Relaxed structures from a DFT study of interstitial Fe at the 30° Shockley partial in Si (Fd-3m)

They can include metastable forms and reference structures, such as a clean host or a free molecule. Learned potentials proposed many of the starting structures, and made any amorphous part.

The defect in the dipole's cell (FeSi576, net moment 2 μB), relaxed in r2SCAN:
577
Lattice="20.5541 -18.8822 0.9265 19.5229 18.8822 -0.7957 0 0 15.3992" pbc="T T T"
Si 11.992 9.03 -0.319
Si 27.568 9.821 -0.261
Si 16.5 5.888 -0.151
Si 25.382 6.67 -0.176
Si 25.362 9.019 -0.183
Si 14.232 9.811 -0.203
Si 14.258 12.179 -0.181
Si 16.55 3.532 -0.086
Si 23.229 3.529 -0.071
Si 23.172 5.881 -0.124
Si 18.726 6.667 -0.123
Si 18.707 9.024 -0.138
Si 20.93 9.806 -0.134
Si 20.939 12.163 -0.105
Si 23.159 12.948 -0.131
Si 16.501 12.953 -0.116
Si 23.193 15.305 -0.065
Si 21.02 2.74 -0.046
Si 16.559 15.312 -0.042
Si 18.801 16.106 -0.017
Si 12.38 -0.412 0.14
Si 18.915 -0.398 0.081
Si 14.552 0.389 0.067
Si 21.119 0.386 0.061
Si 12.422 -2.78 0.266
Si 25.758 -2.747 0.251
Si 28.088 -6.66 0.402
Si 10.289 -6.037 0.436
Si 10.284 -3.728 0.437
Si 30.329 -3.443 0.443
Si 30.324 -5.835 0.502
Si 8.049 -6.729 0.557
Si 5.877 -2.774 0.671
Si 32.599 -2.716 0.827
Si 5.951 -0.392 0.849
Si 3.787 0.409 0.941
Si 39.551 -0.408 1.067
Si 37.36 0.397 1.119
Si 4.064 2.764 1.162
Si 6.332 3.529 1.243
Si 32.821 -0.376 1.279
Si 6.377 5.894 1.318
Si 33.129 3.609 1.425
Si 33.133 5.947 1.481
Si 8.626 6.648 1.517
Si 30.926 2.855 1.63
Si 28.699 6.706 1.616
Si 28.69 9.046 1.634
Si 10.876 9.841 1.578
Si 9.186 -0.625 1.717
Si 10.95 2.694 1.68
Si 13.136 5.88 1.68
Si 26.504 5.896 1.735
Si 15.357 9.03 1.736
Si 13.174 3.516 1.761
Si 26.555 3.548 1.794
Si 19.844 5.881 1.811
Si 15.367 6.668 1.758
Si 22.061 6.664 1.802
Si 22.038 9.017 1.788
Si 17.589 9.809 1.784
Si 24.254 9.799 1.751
Si 24.254 12.147 1.776
Si 17.607 12.169 1.812
Si 19.836 12.953 1.829
Si 28.823 -0.38 1.942
Si 24.48 0.391 1.938
Si 17.679 2.743 1.862
Si 24.357 2.745 1.852
Si 19.896 3.526 1.866
Si 19.887 15.31 1.901
Si 22.112 16.106 1.884
Si 15.597 -0.401 2.041
Si 22.274 -0.4 1.976
Si 11.246 0.367 2.036
Si 17.802 0.391 2.003
Si 17.965 -16.116 2.094
Si 20.191 -15.32 2.077
Si 20.24 -12.963 2.15
Si 20.179 -3.535 2.112
Si 15.725 -2.755 2.128
Si 22.396 -2.753 2.117
Si 15.822 -12.158 2.204
Si 22.47 -12.179 2.166
Si 15.823 -9.809 2.229
Si 22.487 -9.819 2.196
Si 18.039 -9.026 2.192
Si 24.719 -9.041 2.243
Si 18.016 -6.673 2.179
Si 24.708 -6.679 2.221
Si 13.57 -5.907 2.243
Si 20.233 -5.89 2.169
Si 13.527 -3.554 2.192
Si 26.901 -3.528 2.217
Si 11.388 -9.068 2.349
Si 26.94 -5.891 2.299
Si 9.17 -2.885 2.328
Si 29.124 -2.705 2.298
Si 30.887 0.603 2.259
Si 29.201 -9.851 2.401
Si 11.375 -6.73 2.371
Si 31.45 -6.658 2.461
Si 6.942 -5.957 2.5
Si 6.961 -3.618 2.547
Si 33.699 -5.903 2.661
Si 33.743 -3.537 2.736
Si 7.256 0.365 2.697
Si 36.012 -2.773 2.816
Si 2.716 -0.407 2.86
Si 0.525 0.398 2.912
Si 36.288 -0.418 3.038
Si 34.123 0.385 3.129
Si 7.477 2.706 3.151
Si 34.202 2.766 3.305
Si 32.028 6.709 3.43
Si 9.748 3.433 3.536
Si 29.813 3.697 3.513
Si 9.753 5.825 3.476
Si 11.993 9.03 3.532
Si 29.79 6.025 3.554
Si 11.988 6.649 3.577
Si 14.231 9.814 3.649
Si 27.579 9.809 3.58
Si 14.318 2.736 3.728
Si 27.66 2.756 3.711
Si 16.495 5.884 3.7
Si 23.187 5.885 3.723
Si 18.721 6.665 3.728
Si 25.401 6.671 3.669
Si 18.706 9.023 3.711
Si 25.368 9.021 3.665
Si 20.93 9.807 3.716
Si 14.252 12.184 3.673
Si 20.945 12.164 3.743
Si 23.168 12.949 3.717
Si 16.495 12.955 3.74
Si 27.696 0.393 3.847
Si 21.025 2.742 3.8
Si 16.544 3.526 3.767
Si 23.232 3.532 3.767
Si 16.547 15.315 3.817
Si 23.215 15.308 3.78
Si 18.787 16.106 3.839
Si 18.957 -0.396 3.919
Si 25.524 -0.402 3.911
Si 14.439 0.386 3.948
Si 21.162 0.389 3.898
Si 21.276 -16.116 3.995
Si 16.886 -15.314 4.043
Si 23.518 -15.322 4.021
Si 19.057 -2.75 4.026
Si 12.226 -0.429 4.046
Si 16.919 -12.958 4.11
Si 23.576 -12.963 4.095
Si 19.138 -12.172 4.084
Si 19.146 -9.815 4.113
Si 21.369 -9.034 4.117
Si 21.35 -6.677 4.103
Si 16.903 -5.892 4.105
Si 23.576 -5.899 4.131
Si 16.849 -3.54 4.052
Si 23.525 -3.543 4.065
Si 12.415 -2.775 4.123
Si 25.744 -2.749 4.105
Si 25.818 -12.188 4.16
Si 12.509 -9.84 4.243
Si 25.844 -9.82 4.182
Si 14.713 -9.031 4.164
Si 14.693 -6.681 4.155
Si 28.084 -9.04 4.298
Si 28.092 -6.66 4.251
Si 10.245 -5.916 4.293
Si 30.331 -5.841 4.348
Si 10.225 -3.555 4.3
Si 30.343 -3.452 4.285
Si 8.046 -6.726 4.407
Si 5.918 -2.793 4.514
Si 6.131 -0.431 4.636
Si 32.625 -2.728 4.657
Si 3.924 0.391 4.745
Si 30.921 0.617 4.712
Si 32.977 -0.394 5.026
Si 39.491 -0.407 4.957
Si 37.298 0.397 5.021
Si 4.083 2.755 5.002
Si 6.346 3.519 5.076
Si 33.132 3.622 5.245
Si 6.385 5.888 5.159
Si 33.147 5.953 5.325
Si 30.941 2.857 5.392
Si 8.631 6.646 5.362
Si 10.875 9.843 5.429
Si 10.922 2.68 5.545
Fe 28.72 4.383 5.528
Si 13.127 5.869 5.533
Si 28.695 6.758 5.517
Si 28.688 9.083 5.508
Si 13.158 3.501 5.615
Si 26.51 3.531 5.643
Si 26.494 5.904 5.599
Si 15.361 6.661 5.608
Si 22.064 6.663 5.647
Si 15.355 9.024 5.584
Si 22.037 9.016 5.636
Si 17.589 9.805 5.632
Si 24.254 9.794 5.601
Si 24.25 12.143 5.63
Si 28.987 -0.366 5.691
Si 17.685 2.745 5.708
Si 24.322 2.737 5.706
Si 19.901 3.528 5.714
Si 19.847 5.882 5.658
Si 17.611 12.164 5.659
Si 19.841 12.951 5.676
Si 19.894 15.309 5.743
Si 22.123 16.107 5.724
Si 15.633 -0.401 5.846
Si 17.829 0.393 5.824
Si 24.447 0.384 5.834
Si 20.183 -15.319 5.934
Si 22.247 -0.402 5.856
Si 17.955 -16.116 5.954
Si 20.236 -12.961 6.003
Si 22.466 -12.174 6.02
Si 22.487 -9.814 6.047
Si 18.04 -9.025 6.043
Si 18.014 -6.672 6.033
Si 20.231 -5.891 6.022
Si 13.534 -3.556 6.04
Si 20.175 -3.537 5.965
Si 15.732 -2.754 5.969
Si 22.392 -2.755 5.97
Si 11.089 0.348 5.987
Si 15.831 -12.153 6.05
Si 15.824 -9.805 6.08
Si 24.721 -9.034 6.095
Si 24.715 -6.671 6.071
Si 13.577 -5.908 6.085
Si 26.949 -5.88 6.146
Si 26.917 -3.512 6.063
Si 29.154 -2.695 6.134
Si 29.202 -9.853 6.25
Si 11.396 -9.067 6.173
Si 11.381 -6.73 6.172
Si 31.445 -6.656 6.315
Si 9.143 -2.875 6.306
Si 6.936 -5.961 6.355
Si 6.943 -3.623 6.425
Si 33.69 -5.896 6.518
Si 33.73 -3.527 6.6
Si 35.993 -2.764 6.676
Si 2.778 -0.406 6.656
Si 0.585 0.398 6.721
Si 7.091 0.393 6.651
Si 36.149 -0.399 6.932
Si 9.141 -0.622 6.961
Si 33.941 0.424 7.04
Si 7.448 2.724 7.021
Si 34.157 2.786 7.155
Si 9.746 5.83 7.33
Si 32.03 6.713 7.266
Si 9.732 3.441 7.392
Si 29.872 3.529 7.411
Si 29.834 5.907 7.404
Si 11.984 6.65 7.428
Si 11.992 9.03 7.38
Si 27.563 9.826 7.444
Si 16.5 5.888 7.548
Si 25.386 6.665 7.532
Si 25.361 9.014 7.517
Si 14.232 9.811 7.496
Si 14.258 12.179 7.517
Si 27.858 0.42 7.626
Si 14.331 2.736 7.574
Si 27.653 2.761 7.561
Si 16.551 3.532 7.614
Si 23.225 3.532 7.633
Si 23.174 5.884 7.576
Si 18.726 6.667 7.576
Si 18.707 9.024 7.561
Si 20.931 9.806 7.566
Si 20.939 12.162 7.595
Si 23.159 12.948 7.569
Si 16.501 12.953 7.583
Si 23.193 15.304 7.634
Si 25.644 -0.394 7.732
Si 21.018 2.74 7.653
Si 16.558 15.313 7.657
Si 18.801 16.106 7.682
Si 21.29 -16.116 7.838
Si 12.38 -0.412 7.839
Si 18.915 -0.398 7.781
Si 14.552 0.389 7.766
Si 21.12 0.386 7.761
Si 16.861 -15.317 7.897
Si 23.53 -15.324 7.861
Si 23.581 -12.964 7.938
Si 19.132 -12.174 7.936
Si 16.841 -3.537 7.904
Si 23.534 -3.534 7.913
Si 19.049 -2.751 7.878
Si 16.91 -12.959 7.963
Si 25.824 -12.194 8.005
Si 19.146 -9.816 7.964
Si 25.845 -9.824 8.029
Si 14.708 -9.033 8.015
Si 21.371 -9.032 7.968
Si 14.683 -6.683 8.009
Si 21.356 -6.674 7.952
Si 16.894 -5.891 7.957
Si 23.582 -5.892 7.979
Si 12.422 -2.779 7.965
Si 25.76 -2.745 7.952
Si 12.495 -9.823 8.096
Si 28.084 -9.041 8.147
Si 28.088 -6.66 8.102
Si 10.289 -6.036 8.136
Si 10.284 -3.728 8.136
Si 30.329 -3.444 8.143
Si 30.324 -5.836 8.202
Si 8.047 -6.725 8.257
Si 5.877 -2.774 8.371
Si 32.6 -2.716 8.527
Si 5.952 -0.393 8.548
Si 3.787 0.409 8.64
Si 39.55 -0.408 8.766
Si 37.359 0.397 8.817
Si 4.064 2.763 8.862
Si 6.333 3.53 8.942
Si 32.822 -0.376 8.98
Si 6.377 5.894 9.018
Si 33.121 3.613 9.126
Si 33.133 5.951 9.176
Si 8.626 6.648 9.217
Si 28.692 6.717 9.31
Si 28.687 9.054 9.335
Si 10.876 9.841 9.278
Si 9.186 -0.625 9.416
Si 10.95 2.694 9.379
Si 30.919 2.869 9.377
Si 13.136 5.88 9.379
Si 26.501 5.897 9.446
Si 15.357 9.031 9.435
Si 13.174 3.516 9.461
Si 26.548 3.548 9.487
Si 19.842 5.881 9.511
Si 15.367 6.668 9.457
Si 22.059 6.663 9.501
Si 22.037 9.016 9.488
Si 17.59 9.809 9.483
Si 24.253 9.798 9.451
Si 24.254 12.147 9.476
Si 17.607 12.169 9.511
Si 19.837 12.953 9.529
Si 28.83 -0.377 9.64
Si 24.482 0.391 9.637
Si 17.679 2.743 9.562
Si 24.352 2.745 9.554
Si 19.897 3.526 9.568
Si 19.887 15.31 9.6
Si 22.113 16.106 9.583
Si 15.597 -0.401 9.741
Si 22.276 -0.4 9.676
Si 11.246 0.367 9.736
Si 17.802 0.391 9.703
Si 17.964 -16.116 9.793
Si 20.19 -15.32 9.777
Si 20.24 -12.962 9.85
Si 20.179 -3.535 9.812
Si 15.725 -2.754 9.827
Si 22.397 -2.753 9.817
Si 15.822 -12.156 9.904
Si 22.47 -12.179 9.866
Si 15.823 -9.808 9.929
Si 22.487 -9.819 9.896
Si 18.039 -9.025 9.891
Si 24.72 -9.04 9.943
Si 18.017 -6.673 9.879
Si 24.709 -6.678 9.921
Si 13.57 -5.907 9.942
Si 20.234 -5.89 9.869
Si 13.527 -3.553 9.892
Si 26.903 -3.527 9.918
Si 11.387 -9.067 10.048
Si 26.941 -5.89 9.999
Si 9.17 -2.885 10.028
Si 29.127 -2.703 9.999
Si 30.893 0.605 9.967
Si 29.201 -9.852 10.101
Si 11.375 -6.729 10.071
Si 31.45 -6.658 10.161
Si 6.942 -5.956 10.202
Si 6.961 -3.618 10.247
Si 33.7 -5.904 10.36
Si 33.745 -3.54 10.435
Si 7.256 0.364 10.397
Si 36.013 -2.773 10.516
Si 2.716 -0.407 10.558
Si 0.525 0.398 10.61
Si 36.29 -0.418 10.737
Si 34.125 0.383 10.828
Si 7.478 2.705 10.85
Si 34.2 2.765 11.003
Si 32.027 6.716 11.122
Si 9.748 3.433 11.235
Si 9.753 5.824 11.176
Si 29.785 6.028 11.244
Si 11.993 9.03 11.231
Si 29.786 3.72 11.252
Si 11.988 6.649 11.277
Si 14.231 9.814 11.349
Si 27.581 9.81 11.287
Si 14.318 2.736 11.427
Si 27.65 2.768 11.413
Si 16.494 5.884 11.399
Si 23.18 5.882 11.424
Si 18.72 6.665 11.427
Si 25.39 6.674 11.376
Si 18.706 9.023 11.41
Si 25.367 9.024 11.366
Si 20.93 9.807 11.416
Si 14.253 12.183 11.373
Si 20.945 12.164 11.442
Si 16.495 12.954 11.439
Si 23.167 12.95 11.416
Si 27.697 0.401 11.538
Si 21.027 2.741 11.501
Si 16.544 3.526 11.466
Si 23.234 3.528 11.476
Si 16.547 15.314 11.516
Si 23.215 15.308 11.479
Si 18.788 16.106 11.539
Si 18.957 -0.396 11.618
Si 25.525 -0.399 11.612
Si 14.439 0.386 11.648
Si 21.162 0.388 11.598
Si 21.276 -16.116 11.694
Si 16.884 -15.314 11.742
Si 23.518 -15.322 11.72
Si 19.057 -2.75 11.726
Si 12.226 -0.429 11.746
Si 16.918 -12.958 11.81
Si 23.576 -12.963 11.794
Si 19.137 -12.172 11.784
Si 19.146 -9.815 11.813
Si 21.37 -9.033 11.817
Si 21.351 -6.677 11.802
Si 16.903 -5.892 11.804
Si 23.576 -5.898 11.83
Si 16.849 -3.54 11.752
Si 23.526 -3.542 11.765
Si 12.415 -2.775 11.823
Si 25.745 -2.746 11.805
Si 25.818 -12.188 11.86
Si 12.509 -9.835 11.944
Si 25.844 -9.82 11.882
Si 14.714 -9.029 11.864
Si 14.693 -6.68 11.855
Si 28.084 -9.04 11.998
Si 28.093 -6.66 11.951
Si 10.245 -5.916 11.993
Si 30.331 -5.84 12.048
Si 10.225 -3.555 12
Si 30.344 -3.451 11.986
Si 8.045 -6.726 12.109
Si 5.918 -2.793 12.214
Si 6.131 -0.431 12.336
Si 32.629 -2.734 12.357
Si 3.924 0.391 12.444
Si 30.935 0.609 12.422
Si 32.987 -0.404 12.726
Si 39.492 -0.408 12.656
Si 37.3 0.396 12.721
Si 4.083 2.755 12.701
Si 6.346 3.519 12.776
Si 33.134 3.613 12.95
Si 6.385 5.887 12.859
Si 33.139 5.95 13.023
Si 30.934 2.863 13.074
Si 8.631 6.646 13.062
Si 10.875 9.842 13.128
Si 10.922 2.68 13.244
Si 13.127 5.869 13.233
Si 28.697 6.721 13.21
Si 28.688 9.058 13.207
Si 13.158 3.501 13.315
Si 26.541 3.546 13.34
Si 26.5 5.898 13.296
Si 15.361 6.661 13.308
Si 22.061 6.663 13.347
Si 15.355 9.024 13.284
Si 22.037 9.016 13.336
Si 17.589 9.805 13.332
Si 24.252 9.797 13.301
Si 24.249 12.145 13.33
Si 28.986 -0.358 13.393
Si 17.685 2.745 13.408
Si 24.344 2.744 13.41
Si 19.901 3.527 13.415
Si 19.844 5.881 13.358
Si 17.611 12.164 13.359
Si 19.841 12.951 13.375
Si 19.894 15.309 13.443
Si 22.122 16.107 13.424
Si 15.632 -0.401 13.545
Si 17.828 0.392 13.523
Si 24.443 0.391 13.532
Si 20.184 -15.319 13.633
Si 22.247 -0.403 13.555
Si 17.956 -16.117 13.651
Si 20.236 -12.961 13.702
Si 15.826 -12.155 13.749
Si 22.466 -12.174 13.719
Si 22.487 -9.814 13.746
Si 18.039 -9.026 13.743
Si 18.014 -6.673 13.732
Si 20.231 -5.891 13.721
Si 13.534 -3.557 13.74
Si 20.175 -3.537 13.664
Si 15.731 -2.755 13.669
Si 22.391 -2.755 13.67
Si 11.089 0.348 13.686
Si 15.823 -9.806 13.779
Si 24.721 -9.034 13.794
Si 24.715 -6.671 13.77
Si 13.576 -5.909 13.785
Si 26.95 -5.879 13.845
Si 26.918 -3.511 13.763
Si 29.154 -2.69 13.834
Si 29.202 -9.853 13.949
Si 11.388 -9.069 13.874
Si 11.379 -6.732 13.872
Si 31.445 -6.656 14.015
Si 9.143 -2.875 14.006
Si 6.936 -5.961 14.056
Si 6.943 -3.623 14.126
Si 33.691 -5.898 14.218
Si 33.731 -3.53 14.301
Si 35.994 -2.765 14.376
Si 2.778 -0.406 14.356
Si 0.585 0.398 14.421
Si 7.091 0.393 14.351
Si 36.154 -0.401 14.633
Si 9.141 -0.622 14.661
Si 33.947 0.419 14.74
Si 7.448 2.723 14.72
Si 34.165 2.781 14.856
Si 9.746 5.83 15.03
Si 32.03 6.716 14.972
Si 9.732 3.442 15.092
Si 29.849 3.545 15.076
Si 29.831 5.905 15.09
Si 11.984 6.65 15.128
Si 27.846 0.419 15.332
Si 14.331 2.736 15.273
Si 27.659 2.765 15.26
Si 25.635 -0.397 15.429
Si 21.29 -16.116 15.537
Si 16.866 -15.318 15.595
Si 23.53 -15.324 15.56
Si 23.581 -12.965 15.638
Si 19.131 -12.174 15.636
Si 16.841 -3.538 15.604
Si 23.532 -3.536 15.612
Si 19.049 -2.751 15.578
Si 16.908 -12.96 15.662
Si 25.824 -12.194 15.704
Si 19.146 -9.817 15.663
Si 25.845 -9.825 15.729
Si 14.708 -9.034 15.714
Si 21.37 -9.033 15.668
Si 14.683 -6.684 15.708
Si 21.355 -6.675 15.651
Si 16.893 -5.892 15.656
Si 23.581 -5.894 15.679
Si 12.494 -9.82 15.794
Si 28.084 -9.041 15.846
